Relaxed structures from a DFT study of interstitial H near the interface of amorphous Al2O3 on amorphous In3GaZn2O8

They can include metastable forms and reference structures, such as a clean host or a free molecule. Learned potentials proposed many of the starting structures, and made any amorphous part.

A periodic cell (Al52Ga10HIn30O158Zn20, charge -1), relaxed in r2SCAN:
271
Lattice="11 0 0 0 11 0 0 0 26.1985" pbc="T T T"
O 7.575 9.482 0.192
O 0.308 10.07 0.218
In 8.246 3.52 0.349
In 2.527 3.757 0.637
Zn 6.864 0.174 0.808
Zn 3.56 0.365 0.757
Ga 5.637 5.156 0.955
O 9.231 5.187 0.968
In 3.599 7.566 1.08
In 9.391 9.139 1.063
O 5.953 3.204 1.151
O 1.373 7.739 1.155
H 5.407 8.665 1.233
In 0.092 6.07 1.391
O 3.801 5.2 1.467
Zn 0.023 2.447 1.632
O 9.157 2.268 1.709
O 3.17 9.773 1.786
O 3.263 2.063 1.907
Zn 1.275 9.693 1.977
O 1.005 4.009 2.27
O 9.442 7.514 2.389
O 5.829 0.138 2.464
O 0.825 0.827 2.579
O 6.493 5.804 2.57
Zn 8.425 5.76 2.637
O 8.83 10.537 2.584
In 5.293 2.14 2.804
O 3.98 7.287 3.158
Zn 4.072 5.205 3.414
Ga 10.294 0.132 3.515
Ga 2.314 1.557 3.467
Zn 8.84 2.783 3.518
In 4.327 9.527 3.499
O 0.565 6.556 3.61
O 0.2 9.469 3.645
O 7.137 2.014 3.933
O 9.403 4.568 3.982
Ga 10.169 7.76 4.109
O 4.702 3.568 4.211
Zn 2.322 7.17 4.241
In 7.266 10.743 4.157
O 3.574 0.439 4.263
In 0.626 4.479 4.302
O 6.138 8.982 4.282
In 6.367 6.924 4.511
O 10.005 1.554 4.603
O 2.63 5.335 4.835
O 1.755 2.61 4.88
O 8.505 7.178 4.995
O 2.951 8.764 5.184
Zn 1.175 9.501 5.367
In 6.304 2.906 5.633
O 6.824 5.031 5.628
O 8.843 10.206 5.58
O 10.825 8.125 5.898
Zn 4.31 0.528 6.039
O 6.355 0.547 5.996
In 8.928 5.052 6.029
In 3.138 3.913 6.174
O 0.074 4.873 6.29
O 5.147 6.958 6.252
In 9.143 1.093 6.472
Zn 1.17 1.616 6.511
O 4.504 2.402 6.616
O 8.126 3.008 6.747
In 8.853 8.443 6.829
O 1.198 10.681 6.849
Zn 0.375 6.596 7.048
In 3.88 8.296 7.091
Zn 5.856 5.512 7.292
O 10.618 1.977 7.537
O 9.341 6.465 7.64
O 4.293 10.333 7.601
O 2.11 2.876 7.723
O 1.777 7.79 7.852
O 7.16 8.773 7.999
In 6.421 10.79 8.003
O 4.17 4.745 8.064
Ga 0.929 9.502 8.207
O 8.348 0.585 8.376
In 3.98 2.576 8.701
O 10.173 9.197 8.795
O 5.941 1.745 8.912
In 7.777 2.801 8.851
O 6.827 4.855 8.89
In 0.381 3.048 9.099
Zn 8.64 5.623 9.238
O 4.359 8.062 9.221
O 9.445 3.876 9.695
Zn 2.292 7.521 9.793
O 1.802 9.683 9.835
In 6.559 8.194 9.926
In 3.938 10.131 9.863
O 3.246 1.102 9.995
In 4.83 5.223 10.035
In 9.284 0.082 10.144
O 6.058 10.239 10.192
Ga 10.164 8.073 10.334
O 10.847 1.378 10.397
O 1.854 3.759 10.38
O 8.509 7.222 10.402
O 0.536 6.92 10.593
Zn 1.488 0.465 10.676
O 4.635 3.272 10.716
Zn 5.961 1.648 10.916
O 7.961 1.673 10.867
O 3.21 6.329 11.041
O 6.02 6.51 11.144
O 9.863 9.534 11.514
Ga 3.008 2.775 11.574
In 9.255 2.936 11.849
In 1.439 5.33 11.834
O 3.725 9.542 12.003
Zn 7.888 6.384 12.128
O 2.106 1.318 12.328
In 4.489 7.485 12.297
O 10.871 3.991 12.402
O 7.955 4.523 12.564
O 5.3 1.248 12.677
O 6.25 8.588 12.654
O 2.914 4.11 12.85
Zn 5.52 10.363 12.771
O 10.032 1.409 13.314
Ga 9.925 8.976 13.294
O 8.701 7.577 13.474
Ga 0.852 1.448 13.628
O 0.63 8.393 13.721
In 2.467 9.475 13.657
O 0.895 5.686 13.976
O 3.411 7.528 14.007
Al 10.971 4.227 14.129
Ga 5.882 2.062 14.199
O 5.677 3.907 14.222
Al 7.531 4.215 14.254
O 7.698 2.413 14.445
Zn 3.838 4.493 14.393
In 7.128 8.513 14.568
O 6.355 10.469 14.646
O 1.333 10.96 14.596
O 0.955 2.906 14.744
O 9.416 9.927 14.818
Al 0.755 7.095 14.933
O 9.444 4.504 14.971
In 9.14 1.085 15.218
O 7.278 5.699 15.328
O 3.069 9.384 15.721
O 10.206 7.248 15.835
O 5.237 1.576 15.922
O 4.051 5.77 15.924
Al 8.973 5.957 15.923
Al 3.642 7.634 15.866
O 5.622 7.673 15.927
O 1.921 6.886 16.204
Al 6.145 0.067 16.271
O 3.01 3.542 16.318
Al 9.767 8.952 16.303
Al 1.829 10.524 16.302
Al 5.778 5.843 16.388
Al 1.239 2.663 16.513
O 8.076 8.461 16.603
O 10.4 2.077 16.682
Al 2.382 5.22 16.744
O 7.826 0.393 16.78
O 2.052 1.156 16.893
O 0.285 9.699 16.949
Al 4.532 2.855 16.982
O 0.657 4.334 17.064
O 5.738 4.167 17.219
O 5.495 9.843 17.347
Al 9.775 3.575 17.414
O 8.884 5.149 17.492
Al 6.529 8.281 17.475
O 8.042 2.868 17.804
O 3.866 7.758 17.884
O 6.626 6.398 17.955
Al 7.272 4.441 18.109
O 2.568 10.252 18.188
Al 7.889 1.219 18.347
Al 4.093 9.434 18.333
O 4.185 2.014 18.474
O 2.554 5.344 18.501
Al 2.515 1.133 18.747
Al 0.845 9.601 18.695
O 1.416 2.593 18.826
Al 1.104 4.391 19.103
Al 2.797 6.987 19.068
O 6.447 0.619 19.163
O 10.172 3.494 19.198
O 1.362 7.99 19.222
O 6.826 8.562 19.218
O 10.161 9.083 19.291
O 9.309 0.869 19.353
O 0.778 0.225 19.541
Al 10.859 1.855 19.532
O 0.011 5.751 19.464
Al 7.197 6.848 19.674
O 7.531 4.689 19.862
Al 10.658 7.433 19.932
Al 5.039 1.519 19.994
Al 9.411 5.035 19.994
O 8.902 6.813 20.044
O 4.513 9.522 20.054
Al 6.308 9.966 20.302
Al 9.429 10.338 20.259
O 3.299 0.9 20.451
O 3.487 6.764 20.684
O 5.973 6.333 20.847
O 1.792 4.316 20.924
O 5.889 2.842 20.967
O 7.925 10.202 21.069
O 0.373 1.911 21.279
Al 6.181 4.612 21.319
Al 0.903 0.203 21.449
O 5.56 0.379 21.41
O 1.988 9.823 21.508
Al 3.74 10.399 21.479
O 9.805 4.648 21.676
Al 2.9 5.463 21.701
O 0.122 7.427 21.65
Al 4.926 7.483 21.745
O 10.357 10.416 21.735
O 6.146 8.787 21.947
Al 1.305 3.096 22.1
Al 6.481 1.684 22.283
O 4.31 4.525 22.253
Al 1.672 8.178 22.4
Al 0.072 5.78 22.572
O 3.558 8.434 22.604
O 8.12 2.304 22.712
Al 7.527 9.564 22.668
O 1.869 6.327 22.848
O 7.139 4.885 22.864
O 2.679 2.382 23.015
Al 8.762 4.123 23.023
O 3.943 10.921 23.295
O 0.948 0.402 23.427
O 0.62 4.069 23.354
Al 10.415 9.992 23.431
Al 4.086 3.318 23.503
O 5.098 6.701 23.455
O 8.947 8.882 23.485
O 7.034 0.082 23.586
O 5.521 2.297 23.682
O 9.77 5.901 23.811
Al 2.586 0.818 23.861
O 0.715 8.814 23.875
Al 8.447 1.423 24.248
Al 4.123 7.986 24.217
Al 6.42 5.847 24.274
Al 5.379 10.84 24.342
Al 9.162 7.379 24.484
O 9.786 0.308 24.58
O 9.317 3.365 24.614
O 5.367 9.132 24.81
O 7.48 7.135 24.946
Al 0.031 3.856 24.976
O 3.97 3.401 25.287
O 2.797 8.058 25.34
Al 0.474 0.609 25.367
O 6.506 4.474 25.441
O 2.292 0.604 25.543
Al 5.675 2.601 25.565
Al 1 8.405 25.631
O 7.419 1.768 25.663
O 10.251 7.751 25.827
O 5.147 0.772 25.851
O 0.428 2.336 25.873
O 0.988 4.964 25.962
Al 6.375 8.226 26.006
O 5.308 6.726 26.093

A periodic cell (Al52Ga10HIn30O158Zn20, charge -1), relaxed in r2SCAN:
271
Lattice="11 0 0 0 11 0 0 0 26.1985" pbc="T T T"
O 7.535 9.483 0.225
O 0.295 10.055 0.188
In 8.296 3.496 0.44
In 2.579 3.963 0.507
O 5.547 7.188 0.594
Zn 6.865 0.222 0.777
Zn 3.531 0.44 0.78
H 1.951 2.389 0.756
Ga 5.786 5.313 1.027
O 9.097 5.271 1.003
In 3.469 7.51 1.099
O 1.294 7.727 1.136
In 9.386 9.111 1.081
O 6.064 3.236 1.15
O 3.903 5.267 1.405
In 0.026 6.038 1.429
Zn 0.282 2.502 1.472
O 9.388 2.317 1.736
O 3.296 9.688 1.727
Zn 1.352 9.721 1.936
O 3.562 1.836 2.166
O 0.934 4.223 2.282
O 5.952 0.105 2.489
O 0.945 0.814 2.532
O 9.466 7.526 2.451
O 8.91 10.534 2.579
In 5.5 2.164 2.822
O 6.501 5.679 2.783
Zn 8.45 5.761 2.768
O 3.926 7.294 3.154
Ga 10.403 0.165 3.433
Zn 4.202 5.21 3.414
Ga 2.415 1.466 3.537
Zn 8.997 2.754 3.543
In 4.291 9.44 3.593
O 0.579 6.602 3.717
O 0.296 9.492 3.66
O 7.284 1.992 3.986
O 9.437 4.558 4.054
Ga 10.23 7.823 4.173
O 6.169 8.919 4.229
In 7.318 10.682 4.157
O 4.808 3.564 4.255
In 0.675 4.499 4.322
Zn 2.333 7.124 4.316
O 3.336 0.153 4.48
O 10.125 1.494 4.63
In 6.466 6.907 4.635
O 2.721 5.291 4.81
O 1.817 2.593 4.874
O 8.585 7.179 5.066
O 3.004 8.626 5.318
Zn 1.307 9.557 5.363
O 8.821 10.163 5.634
In 6.37 2.875 5.663
O 6.903 5.007 5.722
O 6.342 0.483 5.979
O 10.887 8.194 5.981
Zn 4.324 0.469 6.089
In 3.207 3.864 6.143
In 9.002 5.017 6.094
O 0.152 4.859 6.33
O 5.273 6.972 6.371
In 9.204 1.046 6.472
Zn 1.218 1.598 6.501
O 4.55 2.35 6.622
O 8.188 2.955 6.774
In 8.907 8.429 6.909
O 1.269 10.67 6.901
Zn 0.431 6.601 7.049
In 3.924 8.23 7.199
Zn 5.922 5.468 7.361
O 10.668 1.944 7.54
O 2.158 2.866 7.718
O 9.407 6.442 7.695
O 4.342 10.282 7.674
O 1.823 7.742 7.931
In 6.464 10.762 8.006
O 4.222 4.716 8.089
O 7.229 8.769 8.113
Ga 0.963 9.458 8.21
O 8.389 0.56 8.384
In 4.021 2.558 8.697
O 10.21 9.173 8.836
O 5.976 1.717 8.902
In 7.822 2.764 8.869
O 6.88 4.8 8.957
In 0.423 3.031 9.081
Zn 8.675 5.597 9.275
O 4.411 8.037 9.329
O 9.493 3.85 9.719
Zn 2.302 7.497 9.864
O 1.825 9.659 9.857
In 3.957 10.129 9.879
O 3.251 1.106 10.012
In 6.596 8.212 10.039
In 4.866 5.189 10.066
In 9.311 0.053 10.152
O 6.07 10.274 10.257
O 10.855 1.374 10.417
O 1.851 3.722 10.407
Ga 10.19 8.041 10.364
O 8.538 7.188 10.451
Zn 1.486 0.435 10.666
O 4.665 3.235 10.723
O 0.559 6.901 10.678
Zn 5.992 1.591 10.902
O 7.988 1.648 10.877
O 3.226 6.274 11.076
O 6.052 6.456 11.2
Ga 3.032 2.705 11.549
O 9.868 9.508 11.537
In 9.303 2.909 11.835
In 1.455 5.274 11.871
O 3.741 9.521 12.009
Zn 7.915 6.32 12.151
O 2.115 1.259 12.329
In 4.504 7.464 12.289
O 10.855 4.01 12.477
O 8.014 4.481 12.633
O 6.283 8.586 12.605
O 5.299 1.234 12.67
Zn 5.528 10.351 12.731
O 2.907 4.022 12.852
O 10.03 1.377 13.305
Ga 9.926 8.935 13.301
O 8.708 7.529 13.506
Ga 0.851 1.419 13.608
In 2.454 9.45 13.624
O 0.625 8.345 13.727
O 3.404 7.515 13.985
O 0.947 5.624 14.076
Ga 5.888 2.025 14.19
O 5.683 3.873 14.233
Al 10.975 4.195 14.208
Al 7.52 4.167 14.291
Zn 3.843 4.448 14.363
O 7.697 2.375 14.484
In 7.134 8.508 14.54
O 6.334 10.441 14.639
O 1.298 10.911 14.564
O 0.94 2.839 14.761
O 9.39 9.892 14.814
Al 0.753 7.076 14.959
O 9.475 4.436 15.146
In 9.158 1.049 15.209
O 7.285 5.66 15.349
O 3.077 9.377 15.694
Al 3.641 7.628 15.827
O 5.234 1.552 15.913
O 4.036 5.754 15.87
O 10.211 7.235 15.866
O 5.617 7.662 15.888
Al 8.954 5.975 15.976
O 1.927 6.903 16.228
Al 1.825 10.502 16.249
Al 6.135 0.045 16.262
O 3.002 3.516 16.276
Al 9.755 8.94 16.308
Al 5.753 5.833 16.358
Al 1.236 2.624 16.531
O 8.07 8.415 16.596
O 10.392 2.031 16.703
Al 2.363 5.189 16.661
O 7.821 0.362 16.768
O 2.078 1.118 16.85
Al 4.522 2.846 16.942
O 0.279 9.711 16.907
O 0.637 4.327 16.992
O 5.709 4.166 17.199
Al 9.761 3.599 17.296
O 5.481 9.828 17.354
Al 6.514 8.259 17.452
O 8.867 5.181 17.564
O 8.019 2.883 17.755
O 3.858 7.739 17.837
O 6.581 6.405 17.929
Al 7.235 4.443 18.087
O 2.577 10.237 18.191
Al 7.888 1.233 18.305
Al 4.076 9.394 18.317
O 4.181 2.021 18.439
O 2.531 5.303 18.417
Al 0.814 9.627 18.645
Al 2.516 1.118 18.694
O 1.411 2.584 18.721
Al 2.68 6.967 18.908
Al 1.075 4.383 19.039
O 6.44 0.617 19.126
O 10.179 3.505 19.113
O 1.295 8.005 19.119
O 6.793 8.557 19.206
O 10.114 9.11 19.22
O 9.294 0.893 19.328
O 0.014 5.773 19.401
O 0.773 0.23 19.496
Al 10.853 1.863 19.465
Al 7.166 6.824 19.656
O 7.449 4.747 19.834
Al 9.395 5.055 19.866
Al 10.624 7.454 19.863
Al 5.043 1.555 19.951
O 8.882 6.828 19.971
O 4.49 9.374 20.104
Al 9.421 10.36 20.22
Al 6.333 10.003 20.256
O 3.3 0.901 20.39
O 3.375 6.807 20.521
O 1.803 4.313 20.849
O 5.873 6.409 20.815
O 5.88 2.838 20.941
O 7.92 10.232 21.042
O 0.406 1.922 21.206
O 5.518 0.369 21.343
Al 6.079 4.651 21.27
Al 4.774 7.78 21.272
Al 0.915 0.207 21.424
O 2.027 9.825 21.487
Al 3.745 10.491 21.463
O 9.77 4.667 21.557
Al 2.891 5.507 21.599
O 0.099 7.457 21.576
O 10.377 10.401 21.671
O 6.12 8.791 21.923
Al 1.326 3.106 22.048
O 4.32 4.589 22.144
Al 6.488 1.658 22.28
Al 1.649 8.169 22.351
Al 0.042 5.777 22.468
O 8.143 2.286 22.636
O 3.573 8.306 22.556
Al 7.484 9.59 22.633
O 7.106 4.874 22.777
O 1.829 6.314 22.754
Al 8.74 4.126 22.895
O 2.715 2.45 22.997
O 0.554 4.065 23.258
O 3.921 10.943 23.271
O 0.972 0.431 23.352
O 8.909 8.877 23.407
Al 10.371 9.965 23.359
O 6.939 0.084 23.519
Al 4.136 3.409 23.457
O 5.565 2.374 23.646
O 9.744 5.917 23.695
O 0.686 8.809 23.827
Al 2.582 0.881 23.855
O 4.947 6.466 24.027
Al 8.569 1.58 24.244
Al 6.485 5.769 24.203
Al 4.083 7.932 24.19
Al 5.345 10.847 24.341
Al 9.175 7.382 24.393
O 9.75 0.264 24.469
O 9.211 3.439 24.526
O 7.478 7.13 24.803
O 5.317 9.131 24.805
Al 10.963 3.845 24.882
O 4.071 3.515 25.219
Al 0.432 0.57 25.293
O 2.754 8.039 25.325
O 2.26 0.581 25.518
O 6.565 4.61 25.535
O 7.467 1.792 25.645
O 0.123 2.254 25.649
Al 5.703 2.665 25.559
Al 0.951 8.398 25.604
O 5.148 0.82 25.825
O 10.19 7.772 25.774
Al 6.499 8.238 25.794
O 0.857 4.982 25.887

A periodic cell (Al52Ga10HIn30O158Zn20, charge -1), relaxed in r2SCAN:
271
Lattice="11 0 0 0 11 0 0 0 26.1985" pbc="T T T"
O 0.283 10.024 0.235
O 7.516 9.491 0.254
In 8.329 3.528 0.418
In 2.605 3.826 0.529
O 5.535 7.171 0.614
Zn 6.92 0.263 0.79
Zn 3.571 0.392 0.762
Ga 5.765 5.277 1.027
O 6.043 3.226 1.147
O 9.123 5.247 1.11
In 3.454 7.461 1.097
In 9.368 9.107 1.083
O 1.296 7.737 1.168
O 3.87 5.229 1.416
In 0.022 6.046 1.449
Zn 0.07 2.45 1.648
O 3.273 9.696 1.718
O 9.182 2.278 1.813
O 3.34 2.049 1.928
Zn 1.336 9.705 1.959
O 1.05 4.005 2.282
O 5.866 0.134 2.438
O 9.419 7.531 2.453
O 0.888 0.801 2.565
O 8.857 10.527 2.59
In 5.366 2.159 2.774
O 6.456 5.662 2.806
Zn 8.401 5.757 2.807
O 3.912 7.294 3.159
Zn 4.157 5.202 3.411
Ga 10.342 0.132 3.479
Ga 2.366 1.565 3.461
Zn 8.871 2.761 3.607
In 4.273 9.473 3.556
O 0.552 6.542 3.652
O 0.248 9.466 3.654
O 7.161 1.978 3.975
O 9.434 4.537 4.071
Ga 10.188 7.778 4.149
In 7.265 10.713 4.149
O 4.713 3.527 4.222
O 6.136 8.944 4.227
O 3.51 0.351 4.303
In 0.655 4.459 4.314
Zn 2.307 7.136 4.292
O 10.062 1.497 4.638
In 6.403 6.916 4.614
O 2.677 5.308 4.824
O 1.779 2.59 4.885
O 8.533 7.148 5.048
O 2.952 8.714 5.248
Zn 1.198 9.519 5.378
In 6.309 2.887 5.649
O 8.809 10.158 5.611
O 6.852 5.005 5.715
O 10.846 8.132 5.936
O 6.331 0.491 5.999
Zn 4.304 0.501 6.05
In 8.965 5.006 6.1
In 3.149 3.885 6.172
O 0.13 4.85 6.327
O 5.176 6.957 6.325
In 9.157 1.038 6.485
Zn 1.168 1.601 6.503
O 4.511 2.375 6.628
O 8.14 2.954 6.764
In 8.871 8.418 6.879
O 1.213 10.669 6.88
Zn 0.402 6.582 7.063
In 3.879 8.271 7.148
Zn 5.864 5.481 7.346
O 10.623 1.949 7.545
O 4.291 10.313 7.635
O 2.119 2.853 7.727
O 9.375 6.439 7.686
O 1.79 7.767 7.894
O 7.172 8.749 8.049
In 6.424 10.762 8.007
O 4.176 4.723 8.095
Ga 0.936 9.478 8.222
O 8.352 0.552 8.393
In 3.988 2.558 8.705
O 10.18 9.172 8.814
O 5.944 1.719 8.915
In 7.786 2.769 8.863
O 6.84 4.816 8.94
In 0.392 3.031 9.091
Zn 8.643 5.6 9.274
O 4.365 8.052 9.278
O 9.457 3.852 9.709
Zn 2.296 7.504 9.833
O 1.802 9.667 9.856
In 3.938 10.13 9.877
O 3.236 1.1 10.013
In 6.565 8.193 9.979
In 4.841 5.194 10.068
In 9.282 0.063 10.163
O 6.058 10.244 10.221
O 10.838 1.371 10.413
O 1.844 3.732 10.396
O 8.515 7.202 10.432
Ga 10.171 8.049 10.351
O 0.544 6.905 10.635
Zn 1.474 0.445 10.676
O 4.643 3.242 10.73
Zn 5.966 1.615 10.917
O 7.963 1.657 10.879
O 3.214 6.297 11.068
O 6.027 6.484 11.176
O 9.861 9.515 11.527
Ga 3.009 2.731 11.565
In 9.271 2.923 11.843
In 1.443 5.297 11.854
O 3.73 9.532 12.009
Zn 7.894 6.355 12.147
O 2.104 1.279 12.333
In 4.492 7.476 12.299
O 10.857 4 12.44
O 7.974 4.502 12.592
O 6.261 8.585 12.645
O 5.3 1.235 12.684
Zn 5.519 10.353 12.77
O 2.905 4.059 12.852
O 10.022 1.387 13.307
Ga 9.922 8.955 13.301
O 8.702 7.552 13.497
Ga 0.84 1.43 13.617
In 2.455 9.467 13.641
O 0.625 8.369 13.722
O 0.922 5.654 14.028
O 3.399 7.526 13.999
Ga 5.888 2.043 14.201
O 5.683 3.89 14.231
Al 10.97 4.211 14.169
Al 7.532 4.196 14.274
Zn 3.844 4.465 14.374
O 7.699 2.397 14.469
In 7.131 8.511 14.564
O 1.308 10.936 14.583
O 0.941 2.868 14.749
O 6.342 10.454 14.661
O 9.402 9.911 14.819
Al 0.753 7.088 14.945
O 9.447 4.48 15.036
In 9.147 1.067 15.216
O 7.278 5.692 15.334
O 3.073 9.385 15.708
Al 3.64 7.635 15.846
O 5.24 1.567 15.926
O 4.043 5.765 15.89
Al 8.964 5.97 15.94
O 10.208 7.249 15.851
O 5.618 7.677 15.916
O 1.922 6.897 16.218
Al 6.14 0.058 16.285
O 3.009 3.527 16.285
Al 9.763 8.952 16.311
Al 1.829 10.518 16.274
Al 5.764 5.846 16.372
Al 1.234 2.642 16.519
O 8.075 8.45 16.61
O 10.391 2.057 16.692
Al 2.364 5.197 16.683
O 7.826 0.386 16.784
O 2.07 1.14 16.873
O 0.283 9.72 16.93
Al 4.533 2.863 16.96
O 0.638 4.332 17.003
O 5.73 4.177 17.207
Al 9.776 3.592 17.366
O 5.486 9.839 17.377
O 8.879 5.171 17.519
Al 6.527 8.271 17.474
O 8.035 2.888 17.8
O 6.606 6.411 17.944
O 3.852 7.749 17.853
Al 7.258 4.458 18.1
O 2.585 10.254 18.202
Al 7.901 1.235 18.334
Al 4.081 9.404 18.341
O 2.538 5.313 18.438
O 4.199 2.038 18.46
Al 2.529 1.138 18.716
Al 0.826 9.637 18.672
O 1.423 2.599 18.765
Al 2.696 6.973 18.943
O 6.453 0.616 19.147
Al 1.098 4.391 19.085
O 1.315 8.015 19.148
O 10.192 3.512 19.157
O 6.806 8.559 19.226
O 10.136 9.115 19.258
O 9.317 0.902 19.35
O 0.026 5.778 19.42
O 0.79 0.24 19.53
Al 10.876 1.873 19.517
Al 7.191 6.827 19.679
O 7.491 4.761 19.85
Al 9.421 5.059 19.934
Al 10.647 7.459 19.898
Al 5.065 1.564 19.978
O 8.906 6.833 20.014
O 4.499 9.376 20.125
Al 9.443 10.37 20.248
Al 6.344 10.006 20.279
O 3.321 0.908 20.403
O 3.4 6.802 20.548
O 5.902 6.404 20.84
O 1.822 4.333 20.893
O 5.934 2.835 20.961
O 7.937 10.24 21.057
O 0.438 1.94 21.246
Al 6.125 4.646 21.308
Al 4.798 7.778 21.292
O 5.532 0.369 21.366
Al 0.938 0.224 21.463
O 2.043 9.838 21.523
Al 3.761 10.507 21.49
O 9.839 4.649 21.598
Al 2.927 5.511 21.645
O 0.137 7.452 21.609
O 10.396 10.423 21.701
O 6.142 8.787 21.933
Al 1.358 3.122 22.098
O 4.363 4.589 22.168
Al 6.547 1.644 22.308
Al 1.674 8.179 22.382
Al 0.082 5.773 22.526
O 3.593 8.305 22.576
Al 7.504 9.586 22.646
O 8.19 2.3 22.693
O 7.152 4.875 22.82
O 1.863 6.32 22.802
O 2.772 2.455 23.004
Al 8.83 4.193 22.99
O 0.596 4.064 23.335
O 3.911 10.948 23.303
O 0.98 0.468 23.391
O 8.936 8.888 23.415
Al 10.392 9.981 23.385
O 6.942 0.055 23.526
Al 4.193 3.411 23.49
O 5.596 2.337 23.651
O 9.699 5.93 23.67
Al 2.587 0.91 23.901
O 0.704 8.825 23.857
O 4.971 6.466 24.051
Al 6.516 5.782 24.233
Al 4.088 7.92 24.211
Al 8.662 1.631 24.285
Al 5.356 10.843 24.341
Al 9.173 7.396 24.398
O 9.776 0.259 24.512
O 9.351 3.417 24.58
O 7.479 7.173 24.818
O 5.297 9.133 24.837
Al 0.183 3.715 25.016
O 4.241 3.588 25.243
H 1.931 2.994 25.32
O 2.749 8.009 25.339
Al 0.429 0.536 25.39
O 2.247 0.581 25.567
O 7.495 1.803 25.64
Al 5.751 2.628 25.559
O 6.686 4.665 25.591
Al 0.951 8.375 25.626
O 5.164 0.814 25.831
O 10.188 7.765 25.784
Al 6.48 8.244 25.823
O 0.004 2.147 25.928
O 0.799 5.041 26.001
